Relaxed structures from a DFT study of one Ga atom on free-standing monolayer 1H-MoS2 with two S vacancies, one in each face and as close as they can be

They can include metastable forms and reference structures, such as a clean host or a free molecule. Learned potentials proposed many of the starting structures, and made any amorphous part.

A slab (GaMo27S52, net moment 1 μB), relaxed in r2SCAN+rVV10:
80
Lattice="14.2758 8.2421 0 -14.2758 8.2421 0 0 0 17" pbc="T T F"
S -1.548 2.642 6.374
S 1.545 2.642 6.374
S -9.532 5.505 6.375
S -6.345 5.497 6.375
S -3.161 5.464 6.377
S -0.001 5.458 6.38
S 3.159 5.463 6.377
S 6.342 5.497 6.375
S 9.53 5.505 6.375
S -11.168 8.245 6.354
S -7.94 8.247 6.372
S -4.748 8.243 6.38
S -1.582 8.239 6.381
S 1.579 8.239 6.381
S 4.745 8.243 6.38
S 7.938 8.247 6.372
S 11.165 8.246 6.354
S -9.523 10.984 6.372
S -6.337 10.992 6.376
S -3.146 11.019 6.381
S -0.001 11.016 6.383
S 3.144 11.019 6.381
S 6.334 10.992 6.376
S 9.521 10.984 6.372
S -1.521 13.849 6.378
S 1.519 13.848 6.378
Mo -3.159 3.618 7.926
Mo -0.001 3.6 7.925
Mo 3.157 3.618 7.926
Mo 6.344 3.661 7.929
Mo -11.13 6.439 7.927
Mo -7.939 6.416 7.928
Mo -4.748 6.4 7.931
Mo -1.581 6.39 7.931
Mo 1.578 6.39 7.931
Mo 4.746 6.4 7.93
Mo 7.937 6.416 7.928
Mo 11.128 6.44 7.927
Mo -12.776 9.023 7.9
Mo 12.773 9.025 7.9
Mo -9.538 9.158 7.924
Mo -6.345 9.158 7.93
Mo -3.162 9.171 7.933
Mo -0.001 9.167 7.936
Mo 3.159 9.171 7.933
Mo 6.343 9.158 7.93
Mo 9.536 9.158 7.924
Mo -4.747 11.918 7.93
Mo 4.745 11.918 7.931
Mo 7.929 11.904 7.929
Mo -1.56 11.956 7.936
Mo 1.558 11.956 7.936
Mo 0 14.878 7.927
S -1.547 2.616 9.461
S 1.544 2.616 9.461
S -9.534 5.508 9.482
S -6.346 5.496 9.483
S -3.161 5.46 9.482
S -0.001 5.452 9.48
S 3.159 5.46 9.482
S 6.344 5.496 9.482
S 9.532 5.509 9.481
S -7.945 8.248 9.482
S -4.751 8.242 9.483
S -1.584 8.236 9.486
S 1.581 8.236 9.486
S 4.748 8.241 9.483
S 7.942 8.248 9.482
S -11.181 8.25 9.483
S 11.178 8.251 9.483
S -9.524 10.982 9.479
S -6.339 10.992 9.483
S -3.151 11.018 9.485
S -0.001 11.013 9.488
S 3.148 11.018 9.485
S 6.336 10.992 9.483
S 9.521 10.982 9.479
S -1.524 13.856 9.481
S 1.522 13.856 9.481
Ga -0.004 0.004 10.646

A slab (GaMo27S52, net moment 1 μB), relaxed in r2SCAN+rVV10:
80
Lattice="14.2758 8.2421 0 -14.2758 8.2421 0 0 0 17" pbc="T T F"
S 1.522 2.633 6.379
S -4.753 2.746 6.372
S -1.559 2.691 6.354
S 4.734 2.734 6.384
S -6.353 5.501 6.376
S -3.174 5.485 6.373
S -0.003 5.477 6.375
S 3.159 5.456 6.382
S 6.349 5.491 6.382
S 9.548 5.513 6.38
S -11.235 8.244 6.379
S -1.59 8.242 6.376
S 1.587 8.233 6.376
S 4.763 8.231 6.38
S 7.963 8.247 6.378
S -7.972 8.251 6.382
S -4.766 8.252 6.38
S 11.213 8.26 6.375
S -6.346 10.996 6.382
S -3.153 11.016 6.377
S 0.001 10.996 6.372
S 3.163 10.994 6.373
S 6.342 10.987 6.376
S 4.741 13.744 6.375
S -1.516 13.824 6.375
S 1.551 13.79 6.355
Mo 1.389 0.802 7.929
Mo -1.429 0.91 7.9
Mo -3.164 3.646 7.924
Mo -0.014 3.627 7.927
Mo 3.141 3.614 7.937
Mo -6.345 3.664 7.929
Mo 6.335 3.658 7.937
Mo -7.95 6.415 7.931
Mo -4.76 6.411 7.93
Mo -1.589 6.402 7.928
Mo 1.58 6.393 7.931
Mo 4.752 6.393 7.934
Mo 7.951 6.415 7.932
Mo 11.157 6.442 7.926
Mo -9.576 9.156 7.937
Mo -6.363 9.162 7.933
Mo -3.17 9.173 7.931
Mo 0 9.158 7.929
Mo 3.172 9.157 7.93
Mo 6.358 9.153 7.931
Mo 9.562 9.168 7.927
Mo -4.745 11.921 7.932
Mo -1.556 11.94 7.926
Mo 1.575 11.922 7.924
Mo 4.749 11.908 7.929
Mo 3.134 14.66 7.927
Mo 0.072 14.793 7.901
S 1.513 2.633 9.482
S -4.751 2.747 9.479
S -1.557 2.677 9.483
S 4.737 2.735 9.489
S -6.352 5.5 9.483
S -3.172 5.481 9.483
S -0.006 5.474 9.482
S 3.157 5.46 9.485
S 6.351 5.495 9.486
S 9.553 5.516 9.48
S -11.239 8.237 9.482
S -7.969 8.247 9.485
S -1.589 8.241 9.483
S 1.586 8.234 9.483
S 4.762 8.234 9.483
S 7.966 8.249 9.482
S -4.764 8.25 9.483
S 11.237 8.273 9.462
S -6.342 10.996 9.486
S -3.15 11.018 9.482
S 0.003 10.998 9.479
S 3.16 10.997 9.483
S 6.342 10.989 9.483
S 4.738 13.743 9.482
S -1.494 13.838 9.462
S 1.54 13.798 9.483
Ga 14.256 8.233 10.646

A slab (GaMo27S52, net moment 1 μB), relaxed in r2SCAN+rVV10:
80
Lattice="14.2758 8.2421 0 -14.2758 8.2421 0 0 0 17" pbc="T T F"
S -1.546 2.701 6.354
S 1.531 2.68 6.363
S -4.745 2.762 6.373
S 4.737 2.758 6.376
S -9.543 5.527 6.372
S -6.355 5.519 6.374
S -3.173 5.499 6.37
S -0.002 5.505 6.368
S 3.166 5.488 6.373
S 6.352 5.515 6.376
S 9.546 5.531 6.374
S -11.245 8.272 6.377
S -7.978 8.271 6.377
S -4.772 8.266 6.374
S -1.592 8.26 6.369
S 1.59 8.256 6.369
S 4.769 8.259 6.375
S 7.973 8.27 6.376
S 11.236 8.278 6.376
S -6.348 11.014 6.375
S -3.161 11.026 6.368
S 0 11.011 6.363
S 3.163 11.018 6.367
S 6.346 11.01 6.373
S -1.53 13.822 6.36
S 1.541 13.81 6.353
Mo -1.389 0.924 7.906
Mo 1.371 0.887 7.916
Mo 3.147 3.649 7.929
Mo -6.341 3.683 7.928
Mo -3.157 3.661 7.924
Mo -0.006 3.658 7.922
Mo 6.337 3.681 7.93
Mo -11.156 6.444 7.921
Mo -7.955 6.436 7.927
Mo -4.761 6.427 7.926
Mo -1.589 6.422 7.923
Mo 1.584 6.419 7.924
Mo 4.757 6.421 7.927
Mo 7.954 6.436 7.927
Mo 11.16 6.452 7.92
Mo -9.582 9.181 7.93
Mo -6.367 9.18 7.928
Mo -3.175 9.187 7.924
Mo -0.001 9.176 7.921
Mo 3.174 9.182 7.924
Mo 6.364 9.177 7.927
Mo 9.576 9.185 7.927
Mo -4.747 11.937 7.925
Mo -1.564 11.948 7.917
Mo 1.569 11.942 7.916
Mo 4.747 11.932 7.924
Mo 0.025 14.792 7.89
S -1.54 2.697 9.484
S 1.522 2.682 9.483
S -4.744 2.764 9.478
S 4.738 2.759 9.481
S -9.549 5.527 9.475
S -6.355 5.519 9.48
S -3.17 5.499 9.479
S -0.003 5.504 9.477
S 3.163 5.491 9.479
S 6.353 5.517 9.481
S 9.553 5.532 9.475
S -11.257 8.271 9.466
S -7.976 8.269 9.479
S -4.768 8.267 9.478
S -1.59 8.261 9.476
S 1.588 8.258 9.477
S 4.766 8.261 9.478
S 7.974 8.269 9.478
S 11.255 8.283 9.459
S -6.344 11.014 9.48
S -3.155 11.029 9.476
S 0 11.014 9.471
S 3.157 11.022 9.476
S 6.343 11.012 9.479
S -1.506 13.833 9.46
S 1.521 13.82 9.468
Ga -0.013 0.135 10.647

A slab (GaMo27S52, net moment 1 μB), relaxed in r2SCAN+rVV10:
80
Lattice="14.2758 8.2421 0 -14.2758 8.2421 0 0 0 17" pbc="T T F"
S 1.645 2.66 6.935
S -1.553 2.823 6.921
S -6.277 5.449 6.95
S 6.272 5.405 6.931
S -9.456 5.469 6.948
S 3.156 5.452 6.94
S -3.118 5.673 6.872
S 7.689 8.094 6.861
S 10.845 8.116 6.885
S -11.022 8.19 6.892
S -7.862 8.198 6.936
S 1.576 8.248 6.939
S 4.676 8.208 6.941
S -4.718 8.282 6.944
S -1.539 8.314 6.937
S -9.494 10.925 6.944
S -6.329 10.965 6.938
S -3.123 11.038 6.944
S 3.191 11 6.944
S 0.032 11.051 6.947
S 1.639 13.797 6.912
S 0.033 5.48 6.955
S 9.655 10.892 7.017
S 6.379 10.963 6.95
S -4.802 13.691 6.955
S -1.502 13.866 6.966
Ga -0.582 0.626 8.51
Mo 0.11 3.624 8.501
Mo 3.203 3.614 8.5
Mo -3.061 3.996 8.5
Mo 7.812 6.324 8.5
Mo -11.046 6.406 8.501
Mo -7.86 6.376 8.5
Mo 1.594 6.407 8.5
Mo 4.715 6.363 8.5
Mo -4.709 6.451 8.5
Mo -1.546 6.492 8.5
Mo 9.147 8.877 8.5
Mo -12.475 9.065 8.501
Mo -9.444 9.092 8.5
Mo -6.31 9.15 8.5
Mo 6.253 9.106 8.5
Mo -3.127 9.207 8.5
Mo 0.028 9.211 8.5
Mo 3.14 9.16 8.5
Mo 11.43 9.767 8.501
Mo -7.936 11.844 8.5
Mo -4.752 11.884 8.5
Mo 1.626 11.949 8.5
Mo 4.797 11.884 8.5
Mo 7.986 11.859 8.5
Mo -1.538 11.974 8.501
Mo -3.211 14.612 8.501
Mo 0.189 14.707 8.501
S 0.033 5.481 10.046
S 9.655 10.892 9.984
S 6.379 10.962 10.05
S -4.803 13.691 10.046
S -1.502 13.865 10.035
S 1.646 2.66 10.067
S -1.553 2.824 10.08
S -6.277 5.449 10.05
S 6.272 5.405 10.068
S -9.456 5.468 10.052
S 3.156 5.452 10.06
S -3.118 5.673 10.129
S 7.689 8.094 10.139
S 10.843 8.115 10.116
S -11.021 8.19 10.109
S -7.862 8.198 10.065
S 1.576 8.248 10.061
S 4.676 8.208 10.059
S -4.718 8.282 10.057
S -1.539 8.315 10.064
S -9.494 10.926 10.056
S -6.329 10.965 10.062
S -3.124 11.038 10.056
S 3.191 11 10.056
S 0.033 11.051 10.054
S 1.639 13.795 10.09
